Relaxed structures: Im-3m W(110) on Imm2 SrSi6N8(100)

12 cells of W(110) on 2 of SrSi6N8(100), with [1-10] along [010]; the film is strained by +3.7% and +1.4% in the plane and −1.8% along its normal. The learned potential PET-MAD placed the film on the substrate, for up to three pairs of terminations. DFT then relaxed up to 6 Å on each side of the interface, with the rest of the substrate held and the rest of the film rigid, and the same atoms of each slab alone.

The interface (N80Si60Sr10W72), relaxed in r2SCAN+rVV10:
222
Lattice="0 9.2684 0 -9.6134 0 0 0 0 46.08" pbc="T T F"
N -9.262 4.637 6.942
N -4.455 4.637 6.942
Si -5.025 3.321 7.735
Si -0.218 3.321 7.735
Si -5.03 5.946 7.741
Si -0.223 5.946 7.741
N -6.465 2.546 7.761
N -1.658 2.546 7.761
N -6.464 6.727 7.761
N -1.658 6.727 7.761
Si -7.24 3.364 9.037
Si -2.433 3.364 9.037
Si -7.24 5.908 9.037
Si -2.434 5.908 9.037
N -8.914 2.849 9.123
N -4.107 2.849 9.123
N -8.914 6.42 9.127
N -4.107 6.42 9.127
Sr -4.868 9.264 9.4
Sr -0.062 9.264 9.4
N -6.558 2.812 10.581
N -1.751 2.812 10.581
N -6.556 6.452 10.583
N -1.75 6.452 10.583
Si -4.85 3.138 10.729
Si -0.044 3.138 10.729
Si -4.848 6.125 10.732
Si -0.042 6.125 10.732
N -6.997 9.266 10.761
N -2.191 9.266 10.761
N -9.308 4.631 11.385
N -4.501 4.631 11.385
Si -7.262 1.507 11.477
Si -2.456 1.507 11.477
Si -7.262 7.758 11.477
Si -2.455 7.758 11.477
N -8.972 1.814 11.633
N -4.166 1.814 11.633
N -8.972 7.451 11.636
N -4.166 7.451 11.636
Si -4.898 1.177 13.071
Si -0.091 1.177 13.071
N -6.56 1.702 13.071
N -1.753 1.702 13.071
Sr -7.21 4.634 13.071
Sr -2.404 4.634 13.071
N -6.56 7.567 13.071
N -1.753 7.567 13.071
Si -4.898 8.091 13.071
Si -0.091 8.091 13.071
N -8.967 1.829 14.502
N -4.16 1.829 14.502
N -8.967 7.439 14.502
N -4.16 7.439 14.502
Si -7.264 1.487 14.671
Si -2.457 1.487 14.671
N -9.346 4.634 14.709
N -4.539 4.634 14.709
Si -7.264 7.781 14.671
Si -2.457 7.781 14.671
N -6.942 0 15.365
N -2.136 0 15.365
Si -4.861 3.147 15.403
Si -0.054 3.147 15.403
Si -4.861 6.121 15.403
Si -0.054 6.121 15.403
N -6.564 2.805 15.571
N -1.757 2.805 15.571
N -6.564 6.463 15.571
N -1.757 6.463 15.571
Sr -4.807 0 17.003
Sr 0 0 17.003
N -8.963 2.933 17.003
N -4.156 2.933 17.003
Si -7.301 3.457 17.003
Si -2.495 3.457 17.003
Si -7.301 5.812 17.003
Si -2.495 5.812 17.003
N -8.963 6.336 17.003
N -4.156 6.336 17.003
N -6.564 2.805 18.434
N -1.757 2.805 18.434
N -6.564 6.463 18.434
N -1.757 6.463 18.434
N -6.942 0 18.64
N -2.136 0 18.64
Si -4.861 3.147 18.603
Si -0.054 3.147 18.603
Si -4.861 6.121 18.603
Si -0.054 6.121 18.603
Si -7.264 1.487 19.334
Si -2.457 1.487 19.334
N -9.346 4.634 19.297
N -4.539 4.634 19.297
Si -7.264 7.781 19.334
Si -2.457 7.781 19.334
N -8.967 1.829 19.503
N -4.16 1.829 19.503
N -8.967 7.439 19.503
N -4.16 7.439 19.503
Si -4.898 1.177 20.934
Si -0.091 1.177 20.934
N -6.56 1.702 20.934
N -1.753 1.702 20.934
Sr -7.21 4.634 20.934
Sr -2.404 4.634 20.934
N -6.56 7.567 20.934
N -1.753 7.567 20.934
Si -4.898 8.091 20.934
Si -0.091 8.091 20.934
N -8.967 1.82 22.345
N -4.16 7.448 22.345
N -4.159 1.831 22.365
N -8.966 7.437 22.365
Si -7.262 1.504 22.541
Si -2.452 1.495 22.545
Si -7.258 7.773 22.545
Si -2.456 7.764 22.541
N -9.345 4.615 22.566
N -4.538 4.654 22.566
N -6.973 0.006 23.258
Si -0.063 3.127 23.261
Si -4.851 3.168 23.26
Si -4.869 6.141 23.261
Si -0.044 6.101 23.26
N -2.166 9.263 23.258
N -6.55 2.817 23.436
N -1.742 6.451 23.436
N -1.76 2.792 23.469
N -6.566 6.476 23.469
Sr -4.692 0.077 24.682
Sr -9.499 9.192 24.682
N -8.933 2.825 24.797
N -4.127 6.444 24.797
N -4.144 2.901 24.853
Si -7.318 3.448 24.884
Si -2.512 5.82 24.884
N -8.951 6.368 24.853
Si -2.462 3.397 24.974
Si -7.268 5.872 24.974
N -1.747 2.606 26.349
N -6.593 2.826 26.317
N -1.787 6.443 26.317
N -6.554 6.663 26.349
Si -9.594 2.621 26.404
Si -4.928 3.169 26.374
Si -0.122 6.1 26.374
Si -4.787 6.649 26.404
N -9.308 4.408 26.992
N -4.502 4.861 26.992
W -2.624 1.203 28.137
W -7.431 8.067 28.137
W -5.964 1.176 28.168
W -7.574 3.447 28.225
W -2.767 5.823 28.225
W -1.157 8.095 28.168
W -9.082 1.017 28.251
W -4.275 8.253 28.251
W -1.194 3.541 28.387
W -6.001 5.729 28.387
W -4.246 3.483 28.597
W -9.053 5.786 28.597
W -7.511 1.135 30.396
W -1.129 1.144 30.388
W -4.319 1.157 30.419
W -9.126 8.113 30.419
W -5.935 8.126 30.388
W -2.705 8.134 30.396
W -9.137 3.434 30.514
W -5.957 3.469 30.5
W -4.33 5.836 30.514
W -1.151 5.801 30.5
W -2.688 3.495 30.566
W -7.494 5.775 30.566
W -9.123 1.134 32.646
W -5.924 1.152 32.624
W -2.716 1.154 32.627
W -7.522 8.116 32.627
W -4.316 8.136 32.646
W -1.117 8.118 32.624
W -7.531 3.449 32.677
W -4.332 3.476 32.678
W -1.106 3.457 32.686
W -9.138 5.794 32.678
W -5.913 5.813 32.686
W -2.724 5.821 32.677
W -7.526 1.159 34.844
W -4.322 1.159 34.844
W -1.117 1.159 34.844
W -9.128 3.476 34.844
W -5.924 3.476 34.844
W -2.719 3.476 34.844
W -7.526 5.793 34.844
W -4.322 5.793 34.844
W -1.117 5.793 34.844
W -9.128 8.11 34.844
W -5.924 8.11 34.844
W -2.719 8.11 34.844
W -9.126 1.156 37.038
W -5.921 1.156 37.038
W -2.717 1.156 37.038
W -7.524 3.473 37.038
W -4.319 3.473 37.038
W -1.115 3.473 37.038
W -9.126 5.79 37.038
W -5.921 5.79 37.038
W -2.717 5.79 37.038
W -7.524 8.107 37.038
W -4.319 8.107 37.038
W -1.115 8.107 37.038
W -7.519 1.153 39.139
W -4.314 1.153 39.139
W -1.11 1.153 39.139
W -9.121 3.47 39.139
W -5.917 3.47 39.139
W -2.712 3.47 39.139
W -7.519 5.787 39.139
W -4.314 5.787 39.139
W -1.11 5.787 39.139
W -9.121 8.104 39.139
W -5.917 8.104 39.139
W -2.712 8.104 39.139

The strained slab of Im-3m W(110) alone (W72), relaxed in r2SCAN+rVV10:
72
Lattice="0 9.2684 0 -9.6134 0 0 0 0 24" pbc="T T F"
W -9.135 1.161 6.619
W -5.931 1.161 6.619
W -2.726 1.161 6.619
W -7.532 3.478 6.619
W -4.328 3.479 6.619
W -1.124 3.478 6.619
W -9.135 5.795 6.619
W -5.931 5.795 6.619
W -2.726 5.796 6.619
W -7.532 8.113 6.619
W -4.328 8.113 6.619
W -1.124 8.112 6.619
W -7.534 1.161 8.711
W -4.329 1.161 8.711
W -1.125 1.161 8.711
W -9.136 3.478 8.711
W -5.931 3.478 8.711
W -2.727 3.478 8.711
W -7.534 5.795 8.711
W -4.329 5.795 8.711
W -1.125 5.795 8.711
W -9.136 8.112 8.711
W -5.931 8.112 8.711
W -2.727 8.112 8.711
W -9.136 1.162 10.913
W -5.932 1.162 10.913
W -2.727 1.162 10.913
W -7.534 3.479 10.913
W -4.329 3.479 10.913
W -1.125 3.479 10.913
W -9.136 5.796 10.913
W -5.932 5.796 10.913
W -2.728 5.796 10.913
W -7.534 8.113 10.913
W -4.329 8.113 10.913
W -1.125 8.113 10.913
W -7.534 1.163 13.099
W -4.33 1.163 13.099
W -1.125 1.163 13.099
W -9.136 3.48 13.099
W -5.932 3.48 13.099
W -2.728 3.48 13.099
W -7.534 5.797 13.099
W -4.33 5.797 13.099
W -1.125 5.797 13.099
W -9.136 8.114 13.099
W -5.932 8.114 13.099
W -2.728 8.114 13.099
W -9.134 1.16 15.294
W -5.93 1.16 15.294
W -2.725 1.16 15.294
W -7.532 3.477 15.294
W -4.327 3.477 15.294
W -1.123 3.477 15.294
W -9.134 5.794 15.294
W -5.93 5.794 15.294
W -2.725 5.794 15.294
W -7.532 8.111 15.294
W -4.327 8.111 15.294
W -1.123 8.111 15.294
W -7.527 1.157 17.394
W -4.323 1.157 17.394
W -1.118 1.157 17.394
W -9.129 3.474 17.394
W -5.925 3.474 17.394
W -2.72 3.474 17.394
W -7.527 5.791 17.394
W -4.323 5.791 17.394
W -1.118 5.791 17.394
W -9.129 8.108 17.394
W -5.925 8.108 17.394
W -2.72 8.108 17.394
